Relaxed surfaces of PdCuO2 (Pmmm)

Miller indices refer to the conventional cell with roughly a = 11.9 Å, b = 3.0 Å, c = 5.2 Å. A slab's termination, or an adsorbate's site, needn't be the most stable one. Unless it was free, the lattice is the bulk crystal's, which may come from another functional.

A (401) slab with CO added as an adsorbate (1 C, 24 Cu, 49 O and 24 Pd atoms, net moment 2.7 μB), relaxed in RPBE with the first 56 atoms held:
98
Lattice="6.119 0 0 0 24.5671 0 0 0 21.0113" pbc="T T F"
O 1.527 21.759 5.821
O 4.587 21.759 5.821
O 1.522 3.623 6.131
O 4.587 3.623 6.131
O 1.525 9.534 6.116
O 4.585 9.534 6.116
O 1.533 15.62 6.055
O 4.593 15.62 6.055
Pd 3.057 22.948 6.443
Pd 6.116 22.948 6.444
Pd 1.521 1.684 6.521
Pd 4.589 1.684 6.521
Pd 1.529 19.901 6.495
Pd 4.589 19.901 6.495
Cu 0.003 16.722 6.596
Cu 3.063 16.722 6.596
Cu 3.054 4.709 6.698
Cu 6.114 4.711 6.698
Pd 3.055 10.737 6.685
Pd 6.114 10.737 6.685
Cu 1.53 13.878 6.673
Cu 4.589 13.878 6.673
Cu 1.522 7.811 6.788
Cu 4.587 7.811 6.788
O 1.526 24.203 7.063
O 4.586 24.203 7.063
O 1.532 17.928 7.158
O 4.592 17.928 7.158
O 1.524 5.935 7.25
O 4.585 5.935 7.25
O 1.525 12.012 7.274
O 4.585 12.012 7.274
O 1.525 1.872 8.623
O 4.584 1.872 8.623
O 1.527 20.234 8.574
O 4.586 20.234 8.574
O 1.538 14.11 8.742
O 4.597 14.11 8.742
O 1.525 8.179 8.838
O 4.586 8.179 8.838
Cu 3.056 21.399 9.101
Cu 6.115 21.399 9.1
Cu 1.531 18.387 9.154
Cu 4.59 18.387 9.154
Pd 1.525 24.462 9.164
Pd 4.585 24.462 9.164
Pd 3.054 3.063 9.256
Pd 6.114 3.063 9.256
Pd 1.525 6.231 9.347
Pd 4.585 6.231 9.347
Pd 0.008 15.347 9.256
Pd 3.068 15.347 9.256
Cu 3.056 9.294 9.41
Cu 6.115 9.294 9.411
Cu 1.531 12.306 9.358
Cu 4.59 12.306 9.358
O 1.525 22.512 9.669
O 4.586 22.512 9.671
O 1.538 16.583 9.769
O 4.597 16.583 9.769
O 4.584 4.249 9.884
O 1.527 10.46 9.939
O 4.586 10.461 9.938
O 1.525 4.255 9.963
O 1.528 18.679 11.234
O 4.587 18.678 11.235
O 1.524 0.167 11.255
O 4.584 0.16 11.258
O 1.529 12.779 11.346
O 4.589 12.779 11.347
O 1.525 6.527 11.429
O 4.584 6.503 11.445
Cu 1.523 22.863 11.727
Cu 4.589 22.857 11.728
Cu 3.071 1.388 11.776
Cu 6.097 1.386 11.776
Cu 1.53 16.816 11.837
Cu 4.589 16.815 11.837
Pd 3.057 19.947 11.831
Pd 6.117 19.947 11.831
Cu 0 13.981 11.916
Cu 3.059 13.981 11.916
Pd 4.584 4.449 11.981
Pd 1.523 4.472 12.037
Pd 1.527 10.813 12.015
Pd 4.586 10.813 12.015
Pd 3.06 7.776 12.056
Pd 6.108 7.776 12.056
O 1.523 2.448 12.253
O 4.584 2.499 12.337
O 1.527 21.146 12.407
O 4.587 21.143 12.41
O 1.53 15.08 12.465
O 4.589 15.079 12.465
O 1.525 8.956 12.685
O 4.584 8.959 12.691
C 1.518 4.673 13.909
O 1.513 4.748 15.054

A (401) slab with CO added as an adsorbate (1 C, 24 Cu, 49 O and 24 Pd atoms, net moment 2.5 μB), relaxed in RPBE with the first 56 atoms held:
98
Lattice="6.119 0 0 0 24.5671 0 0 0 21.0113" pbc="T T F"
O 1.527 21.759 5.821
O 4.587 21.759 5.821
O 1.522 3.623 6.131
O 4.587 3.623 6.131
O 1.525 9.534 6.116
O 4.585 9.534 6.116
O 1.533 15.62 6.055
O 4.593 15.62 6.055
Pd 3.057 22.948 6.443
Pd 6.116 22.948 6.444
Pd 1.521 1.684 6.521
Pd 4.589 1.684 6.521
Pd 1.529 19.901 6.495
Pd 4.589 19.901 6.495
Cu 0.003 16.722 6.596
Cu 3.063 16.722 6.596
Cu 3.054 4.709 6.698
Cu 6.114 4.711 6.698
Pd 3.055 10.737 6.685
Pd 6.114 10.737 6.685
Cu 1.53 13.878 6.673
Cu 4.589 13.878 6.673
Cu 1.522 7.811 6.788
Cu 4.587 7.811 6.788
O 1.526 24.203 7.063
O 4.586 24.203 7.063
O 1.532 17.928 7.158
O 4.592 17.928 7.158
O 1.524 5.935 7.25
O 4.585 5.935 7.25
O 1.525 12.012 7.274
O 4.585 12.012 7.274
O 1.525 1.872 8.623
O 4.584 1.872 8.623
O 1.527 20.234 8.574
O 4.586 20.234 8.574
O 1.538 14.11 8.742
O 4.597 14.11 8.742
O 1.525 8.179 8.838
O 4.586 8.179 8.838
Cu 3.056 21.399 9.101
Cu 6.115 21.399 9.1
Cu 1.531 18.387 9.154
Cu 4.59 18.387 9.154
Pd 1.525 24.462 9.164
Pd 4.585 24.462 9.164
Pd 3.054 3.063 9.256
Pd 6.114 3.063 9.256
Pd 1.525 6.231 9.347
Pd 4.585 6.231 9.347
Pd 0.008 15.347 9.256
Pd 3.068 15.347 9.256
Cu 3.056 9.294 9.41
Cu 6.115 9.294 9.411
Cu 1.531 12.306 9.358
Cu 4.59 12.306 9.358
O 1.527 22.512 9.676
O 4.585 22.512 9.676
O 1.538 16.583 9.769
O 4.597 16.583 9.769
O 1.555 4.252 9.885
O 4.554 4.252 9.885
O 1.527 10.461 9.936
O 4.585 10.461 9.936
O 1.528 18.68 11.235
O 4.586 18.68 11.235
O 1.514 0.174 11.261
O 4.597 0.174 11.261
O 1.532 12.783 11.345
O 4.589 12.782 11.345
O 1.503 6.506 11.448
O 4.61 6.506 11.447
Cu 1.505 22.868 11.727
Cu 4.607 22.869 11.727
Cu 3.056 1.421 11.806
Cu 6.115 1.358 11.818
Cu 1.531 16.818 11.838
Cu 4.588 16.818 11.838
Pd 6.116 19.949 11.83
Pd 3.057 19.952 11.83
Cu 0.001 13.983 11.915
Cu 3.061 13.984 11.914
Pd 6.117 7.796 12.029
Pd 1.539 10.815 12.011
Pd 4.579 10.815 12.011
Pd 1.329 4.456 12.115
Pd 4.784 4.457 12.116
Pd 3.057 7.761 12.063
O 1.477 2.453 12.36
O 4.635 2.453 12.361
O 1.525 21.15 12.403
O 4.589 21.15 12.403
O 1.531 15.081 12.463
O 4.59 15.081 12.463
O 1.533 8.959 12.672
O 4.581 8.959 12.672
C 6.117 4.671 13.648
O 0.002 4.807 14.808

A (401) slab with CO added as an adsorbate (1 C, 24 Cu, 49 O and 24 Pd atoms, net moment 1.4 μB), relaxed in RPBE with the first 56 atoms held:
98
Lattice="6.119 0 0 0 24.5671 0 0 0 21.0113" pbc="T T F"
O 1.527 21.759 5.821
O 4.587 21.759 5.821
O 1.522 3.623 6.131
O 4.587 3.623 6.131
O 1.525 9.534 6.116
O 4.585 9.534 6.116
O 1.533 15.62 6.055
O 4.593 15.62 6.055
Pd 3.057 22.948 6.443
Pd 6.116 22.948 6.444
Pd 1.521 1.684 6.521
Pd 4.589 1.684 6.521
Pd 1.529 19.901 6.495
Pd 4.589 19.901 6.495
Cu 0.003 16.722 6.596
Cu 3.063 16.722 6.596
Cu 3.054 4.709 6.698
Cu 6.114 4.711 6.698
Pd 3.055 10.737 6.685
Pd 6.114 10.737 6.685
Cu 1.53 13.878 6.673
Cu 4.589 13.878 6.673
Cu 1.522 7.811 6.788
Cu 4.587 7.811 6.788
O 1.526 24.203 7.063
O 4.586 24.203 7.063
O 1.532 17.928 7.158
O 4.592 17.928 7.158
O 1.524 5.935 7.25
O 4.585 5.935 7.25
O 1.525 12.012 7.274
O 4.585 12.012 7.274
O 1.525 1.872 8.623
O 4.584 1.872 8.623
O 1.527 20.234 8.574
O 4.586 20.234 8.574
O 1.538 14.11 8.742
O 4.597 14.11 8.742
O 1.525 8.179 8.838
O 4.586 8.179 8.838
Cu 3.056 21.399 9.101
Cu 6.115 21.399 9.1
Cu 1.531 18.387 9.154
Cu 4.59 18.387 9.154
Pd 1.525 24.462 9.164
Pd 4.585 24.462 9.164
Pd 3.054 3.063 9.256
Pd 6.114 3.063 9.256
Pd 1.525 6.231 9.347
Pd 4.585 6.231 9.347
Pd 0.008 15.347 9.256
Pd 3.068 15.347 9.256
Cu 3.056 9.294 9.41
Cu 6.115 9.294 9.411
Cu 1.531 12.306 9.358
Cu 4.59 12.306 9.358
O 1.524 22.517 9.676
O 4.586 22.517 9.679
O 1.539 16.571 9.801
O 4.593 16.58 9.846
O 1.525 4.251 9.889
O 4.584 4.251 9.889
O 1.52 10.435 9.93
O 4.592 10.435 9.928
O 4.53 18.932 11.114
O 1.481 19.005 11.09
O 1.519 0.26 11.237
O 4.584 0.251 11.24
O 1.538 6.454 11.445
O 4.605 6.453 11.445
O 1.865 12.589 11.384
O 4.466 12.6 11.426
Cu 0.108 12.912 11.605
Cu 3.055 1.454 11.827
Cu 6.112 1.454 11.826
Pd 3.022 20.209 11.776
Pd 6.063 20.18 11.802
Cu 1.487 23.002 11.765
Cu 4.582 22.991 11.777
Cu 4.078 17.273 11.92
Pd 1.527 4.437 11.996
Pd 4.596 4.436 11.996
Pd 1.683 10.615 12.049
Pd 3.074 7.645 12.137
Pd 0.015 7.655 12.134
Pd 4.55 10.618 12.065
O 1.523 2.515 12.429
O 4.587 2.514 12.43
Cu 3.228 13.441 12.53
Cu 1.622 17.807 12.478
O 1.48 21.32 12.494
O 4.549 21.306 12.515
O 1.55 8.804 12.797
O 4.604 8.8 12.804
O 3.562 15.671 12.811
C 2.448 15.543 13.532
O 1.698 16.539 13.842
O 2.147 14.334 13.866

A (401) slab with CO2H added as an adsorbate (1 C, 24 Cu, 1 H, 50 O and 24 Pd atoms, net moment 3 μB), relaxed in RPBE with the first 56 atoms held:
100
Lattice="6.119 0 0 0 24.5671 0 0 0 21.0113" pbc="T T F"
O 1.527 21.759 5.821
O 4.587 21.759 5.821
O 1.522 3.623 6.131
O 4.587 3.623 6.131
O 1.525 9.534 6.116
O 4.585 9.534 6.116
O 1.533 15.62 6.055
O 4.593 15.62 6.055
Pd 3.057 22.948 6.443
Pd 6.116 22.948 6.444
Pd 1.521 1.684 6.521
Pd 4.589 1.684 6.521
Pd 1.529 19.901 6.495
Pd 4.589 19.901 6.495
Cu 0.003 16.722 6.596
Cu 3.063 16.722 6.596
Cu 3.054 4.709 6.698
Cu 6.114 4.711 6.698
Pd 3.055 10.737 6.685
Pd 6.114 10.737 6.685
Cu 1.53 13.878 6.673
Cu 4.589 13.878 6.673
Cu 1.522 7.811 6.788
Cu 4.587 7.811 6.788
O 1.526 24.203 7.063
O 4.586 24.203 7.063
O 1.532 17.928 7.158
O 4.592 17.928 7.158
O 1.524 5.935 7.25
O 4.585 5.935 7.25
O 1.525 12.012 7.274
O 4.585 12.012 7.274
O 1.525 1.872 8.623
O 4.584 1.872 8.623
O 1.527 20.234 8.574
O 4.586 20.234 8.574
O 1.538 14.11 8.742
O 4.597 14.11 8.742
O 1.525 8.179 8.838
O 4.586 8.179 8.838
Cu 3.056 21.399 9.101
Cu 6.115 21.399 9.1
Cu 1.531 18.387 9.154
Cu 4.59 18.387 9.154
Pd 1.525 24.462 9.164
Pd 4.585 24.462 9.164
Pd 3.054 3.063 9.256
Pd 6.114 3.063 9.256
Pd 1.525 6.231 9.347
Pd 4.585 6.231 9.347
Pd 0.008 15.347 9.256
Pd 3.068 15.347 9.256
Cu 3.056 9.294 9.41
Cu 6.115 9.294 9.411
Cu 1.531 12.306 9.358
Cu 4.59 12.306 9.358
O 1.526 22.515 9.678
O 4.586 22.514 9.674
O 1.537 16.585 9.767
O 4.598 16.574 9.814
O 1.524 4.254 9.889
O 4.584 4.255 9.888
O 1.529 10.445 9.916
O 4.583 10.462 9.953
O 1.547 18.715 11.219
O 4.604 18.797 11.164
O 1.526 0.204 11.257
O 4.587 0.213 11.254
O 1.486 12.665 11.298
O 1.522 6.486 11.45
O 4.581 6.494 11.441
O 4.591 12.822 11.37
Cu 1.531 22.904 11.739
Cu 4.598 22.918 11.73
Cu 3.055 1.43 11.814
Cu 6.116 1.429 11.814
Cu 3.019 13.901 11.827
Cu 1.577 16.826 11.804
Pd 0.02 20.017 11.812
Pd 3.068 20.017 11.813
Cu 0.068 13.935 11.93
Pd 1.522 4.445 11.991
Pd 4.585 4.45 11.99
Pd 1.503 10.742 12.007
Pd 4.582 10.805 12.016
Cu 4.667 17.083 11.965
Pd 3.052 7.741 12.073
Pd 6.109 7.74 12.073
O 1.524 2.509 12.389
O 4.586 2.513 12.387
O 1.609 15.062 12.404
O 1.543 21.189 12.434
O 4.603 21.206 12.414
O 1.52 8.907 12.715
O 4.58 8.943 12.69
O 4.805 15.365 12.837
C 4.747 15.194 14.166
O 4.939 14.135 14.741
O 4.432 16.366 14.804
H 4.393 16.152 15.755

A (401) slab with CO2H added as an adsorbate (1 C, 24 Cu, 1 H, 50 O and 24 Pd atoms, net moment 2.4 μB), relaxed in RPBE with the first 56 atoms held:
100
Lattice="6.119 0 0 0 24.5671 0 0 0 21.0113" pbc="T T F"
O 1.527 21.759 5.821
O 4.587 21.759 5.821
O 1.522 3.623 6.131
O 4.587 3.623 6.131
O 1.525 9.534 6.116
O 4.585 9.534 6.116
O 1.533 15.62 6.055
O 4.593 15.62 6.055
Pd 3.057 22.948 6.443
Pd 6.116 22.948 6.444
Pd 1.521 1.684 6.521
Pd 4.589 1.684 6.521
Pd 1.529 19.901 6.495
Pd 4.589 19.901 6.495
Cu 0.003 16.722 6.596
Cu 3.063 16.722 6.596
Cu 3.054 4.709 6.698
Cu 6.114 4.711 6.698
Pd 3.055 10.737 6.685
Pd 6.114 10.737 6.685
Cu 1.53 13.878 6.673
Cu 4.589 13.878 6.673
Cu 1.522 7.811 6.788
Cu 4.587 7.811 6.788
O 1.526 24.203 7.063
O 4.586 24.203 7.063
O 1.532 17.928 7.158
O 4.592 17.928 7.158
O 1.524 5.935 7.25
O 4.585 5.935 7.25
O 1.525 12.012 7.274
O 4.585 12.012 7.274
O 1.525 1.872 8.623
O 4.584 1.872 8.623
O 1.527 20.234 8.574
O 4.586 20.234 8.574
O 1.538 14.11 8.742
O 4.597 14.11 8.742
O 1.525 8.179 8.838
O 4.586 8.179 8.838
Cu 3.056 21.399 9.101
Cu 6.115 21.399 9.1
Cu 1.531 18.387 9.154
Cu 4.59 18.387 9.154
Pd 1.525 24.462 9.164
Pd 4.585 24.462 9.164
Pd 3.054 3.063 9.256
Pd 6.114 3.063 9.256
Pd 1.525 6.231 9.347
Pd 4.585 6.231 9.347
Pd 0.008 15.347 9.256
Pd 3.068 15.347 9.256
Cu 3.056 9.294 9.41
Cu 6.115 9.294 9.411
Cu 1.531 12.306 9.358
Cu 4.59 12.306 9.358
O 1.526 22.512 9.673
O 4.585 22.512 9.674
O 1.538 16.583 9.769
O 4.597 16.583 9.769
O 4.557 4.246 9.93
O 1.55 4.252 9.897
O 1.527 10.462 9.937
O 4.586 10.461 9.935
O 1.532 18.68 11.234
O 4.59 18.681 11.234
O 1.521 0.167 11.254
O 4.595 0.171 11.256
O 1.534 12.783 11.345
O 4.591 12.783 11.345
O 1.51 6.512 11.436
O 4.607 6.517 11.429
Cu 1.516 22.864 11.724
Cu 4.602 22.866 11.724
Cu 0 1.376 11.782
Cu 3.062 1.417 11.771
Cu 1.534 16.819 11.838
Cu 4.592 16.819 11.838
Pd 0.002 19.95 11.831
Pd 3.061 19.951 11.83
Cu 0.003 13.984 11.915
Cu 3.063 13.984 11.914
Pd 1.388 4.45 12.047
Pd 4.715 4.456 11.969
Pd 6.118 7.793 12.031
Pd 1.539 10.817 12.013
Pd 4.582 10.815 12.011
Pd 3.058 7.769 12.052
O 1.501 2.445 12.348
O 4.621 2.483 12.293
O 1.53 21.149 12.407
O 4.592 21.149 12.406
O 1.534 15.082 12.464
O 4.593 15.082 12.464
O 1.534 8.961 12.674
O 4.583 8.958 12.673
C 0.641 4.691 13.86
O 5.513 4.768 13.975
H 2.303 4.674 14.765
O 1.358 4.772 14.992

A (401) slab (24 Cu, 48 O and 24 Pd atoms, net moment 2.6 μB), relaxed in RPBE with the first 56 atoms held:
96
Lattice="6.119 0 0 0 24.5671 0 0 0 21.0113" pbc="T T F"
O 1.527 21.759 5.821
O 4.587 21.759 5.821
O 1.522 3.623 6.131
O 4.587 3.623 6.131
O 1.525 9.534 6.116
O 4.585 9.534 6.116
O 1.533 15.62 6.055
O 4.593 15.62 6.055
Pd 3.057 22.948 6.443
Pd 6.116 22.948 6.444
Pd 1.521 1.684 6.521
Pd 4.589 1.684 6.521
Pd 1.529 19.901 6.495
Pd 4.589 19.901 6.495
Cu 0.003 16.722 6.596
Cu 3.063 16.722 6.596
Cu 3.054 4.709 6.698
Cu 6.114 4.711 6.698
Pd 3.055 10.737 6.685
Pd 6.114 10.737 6.685
Cu 1.53 13.878 6.673
Cu 4.589 13.878 6.673
Cu 1.522 7.811 6.788
Cu 4.587 7.811 6.788
O 1.526 24.203 7.063
O 4.586 24.203 7.063
O 1.532 17.928 7.158
O 4.592 17.928 7.158
O 1.524 5.935 7.25
O 4.585 5.935 7.25
O 1.525 12.012 7.274
O 4.585 12.012 7.274
O 1.525 1.872 8.623
O 4.584 1.872 8.623
O 1.527 20.234 8.574
O 4.586 20.234 8.574
O 1.538 14.11 8.742
O 4.597 14.11 8.742
O 1.525 8.179 8.838
O 4.586 8.179 8.838
Cu 3.056 21.399 9.101
Cu 6.115 21.399 9.1
Cu 1.531 18.387 9.154
Cu 4.59 18.387 9.154
Pd 1.525 24.462 9.164
Pd 4.585 24.462 9.164
Pd 3.054 3.063 9.256
Pd 6.114 3.063 9.256
Pd 1.525 6.231 9.347
Pd 4.585 6.231 9.347
Pd 0.008 15.347 9.256
Pd 3.068 15.347 9.256
Cu 3.056 9.294 9.41
Cu 6.115 9.294 9.411
Cu 1.531 12.306 9.358
Cu 4.59 12.306 9.358
O 1.525 22.514 9.674
O 4.586 22.514 9.674
O 1.538 16.583 9.77
O 4.597 16.583 9.769
O 1.524 4.255 9.888
O 4.584 4.255 9.888
O 1.527 10.458 9.938
O 4.585 10.459 9.938
O 1.529 18.681 11.237
O 4.589 18.682 11.235
O 1.523 0.191 11.26
O 4.585 0.191 11.26
O 1.524 6.49 11.449
O 4.584 6.49 11.449
O 1.533 12.762 11.352
O 4.594 12.763 11.352
Cu 1.522 22.882 11.723
Cu 4.59 22.882 11.722
Cu 3.054 1.417 11.813
Cu 6.114 1.415 11.813
Cu 1.532 16.815 11.838
Cu 4.595 16.813 11.832
Pd 3.059 19.957 11.825
Pd 6.118 19.957 11.825
Cu 0.006 13.97 11.915
Cu 3.064 13.969 11.913
Pd 1.522 4.442 11.99
Pd 4.587 4.442 11.989
Pd 1.528 10.788 12.017
Pd 4.587 10.788 12.017
Pd 3.053 7.742 12.073
Pd 6.113 7.743 12.073
O 1.522 2.503 12.379
O 4.586 2.503 12.379
O 1.528 21.159 12.395
O 4.588 21.159 12.394
O 1.536 15.073 12.455
O 4.596 15.073 12.455
O 1.524 8.932 12.696
O 4.583 8.931 12.695
